Relaxed structures: P-4m2 Si3Ge(112) [diamond structure (110)] on F-43m CdSe(110)

2 cells of Si3Ge(112) on 3 of CdSe(110), with [11-1] along [1-1-2]; the film is strained by −3.3% and −3.5% in the plane and +2.3% along its normal. The learned potential PET-MAD placed the film on the substrate, for up to three pairs of terminations. DFT then relaxed up to 6 Å on each side of the interface, with the rest of the substrate held and the rest of the film rigid, and the same atoms of each slab alone.

The strained slab of P-4m2 Si3Ge(112) [diamond structure (110)] alone (Ge24H8Si72), relaxed in r2SCAN+rVV10:
104
Lattice="4.3211 6.1109 0 -8.6421 6.1109 0 0 0 38.4" pbc="T T F"
Ge -1.962 5.301 7.47
Ge -6.405 8.182 7.468
Si 0.117 8.464 7.663
Si -4.319 11.363 7.671
Si -1.874 7.521 8.35
Si 0.154 1.334 8.379
Si 2.323 4.268 8.36
Si -4.025 4.564 8.386
Si -1.366 4.684 9.825
Si 0.899 7.722 9.784
Si -5.614 7.838 9.827
Si -3.356 10.865 9.785
Si -1.236 2.366 9.922
Ge 0.908 5.366 9.89
Si -5.491 5.513 9.916
Ge -3.346 8.509 9.896
Ge -0.109 8.467 11.841
Ge -4.421 11.534 11.84
Si -0.159 1.658 11.885
Si -4.486 4.712 11.884
Si 1.984 4.693 11.915
Si -2.299 5.433 11.857
Si -2.337 7.74 11.918
Si -6.611 8.504 11.857
Si -1.254 4.729 13.845
Si -5.575 7.785 13.845
Ge -1.213 2.394 13.871
Ge -5.534 5.449 13.871
Si 0.938 5.44 13.859
Si 0.901 7.741 13.883
Si -3.383 8.495 13.859
Si -3.42 10.796 13.883
Si 1.981 4.722 15.828
Si -2.34 7.778 15.828
Si -0.148 8.488 15.841
Si -4.469 11.544 15.841
Si -0.184 1.623 15.866
Si -4.505 4.678 15.866
Ge -2.298 5.442 15.853
Ge -6.62 8.497 15.853
Si -1.233 2.37 17.824
Si -1.269 4.671 17.849
Si -5.554 5.426 17.824
Ge 0.937 5.435 17.836
Si -5.59 7.727 17.849
Si 0.896 7.77 17.811
Ge -3.384 8.49 17.836
Si -3.425 10.826 17.811
Si -0.189 1.652 19.793
Si -4.51 4.708 19.793
Si 1.966 4.664 19.831
Si -2.318 5.418 19.807
Si -2.355 7.72 19.831
Si -6.639 8.474 19.807
Ge -0.148 8.483 19.819
Ge -4.469 11.539 19.819
Ge -1.233 2.365 21.801
Si -1.275 4.701 21.776
Ge -5.554 5.42 21.801
Si 0.917 5.411 21.789
Si 0.881 7.712 21.814
Si -5.596 7.756 21.776
Si -3.404 8.467 21.789
Si -3.44 10.768 21.814
Si -0.204 1.594 23.797
Si -4.525 4.65 23.797
Si 1.961 4.694 23.759
Ge -2.319 5.413 23.784
Si -2.36 7.749 23.759
Ge -6.64 8.469 23.784
Si -0.168 8.46 23.772
Si -4.489 11.515 23.772
Si 0.893 7.758 25.732
Si -3.428 10.814 25.732
Si -1.24 2.353 25.751
Si -1.284 4.651 25.776
Si -5.561 5.409 25.751
Ge 0.92 5.423 25.758
Si -5.605 7.706 25.776
Ge -3.401 8.478 25.758
Si -0.192 1.649 27.717
Si -4.513 4.705 27.717
Si 1.958 4.656 27.745
Si -2.319 5.411 27.722
Si -2.363 7.712 27.745
Si -6.64 8.466 27.722
Ge -0.146 8.471 27.742
Ge -4.467 11.527 27.742
Ge -1.232 2.382 29.716
Si -1.279 4.715 29.695
Ge -5.553 5.438 29.716
Si 0.919 5.402 29.698
Si 0.898 7.699 29.728
Si -5.6 7.771 29.695
Si -3.402 8.457 29.698
Si -3.423 10.755 29.728
H -0.424 1.847 30.905
H 1.652 4.848 30.877
H -4.745 4.902 30.905
H -2.028 5.256 30.867
H -2.669 7.904 30.877
H 0.127 8.244 30.882
H -6.349 8.312 30.867
H -4.195 11.3 30.882
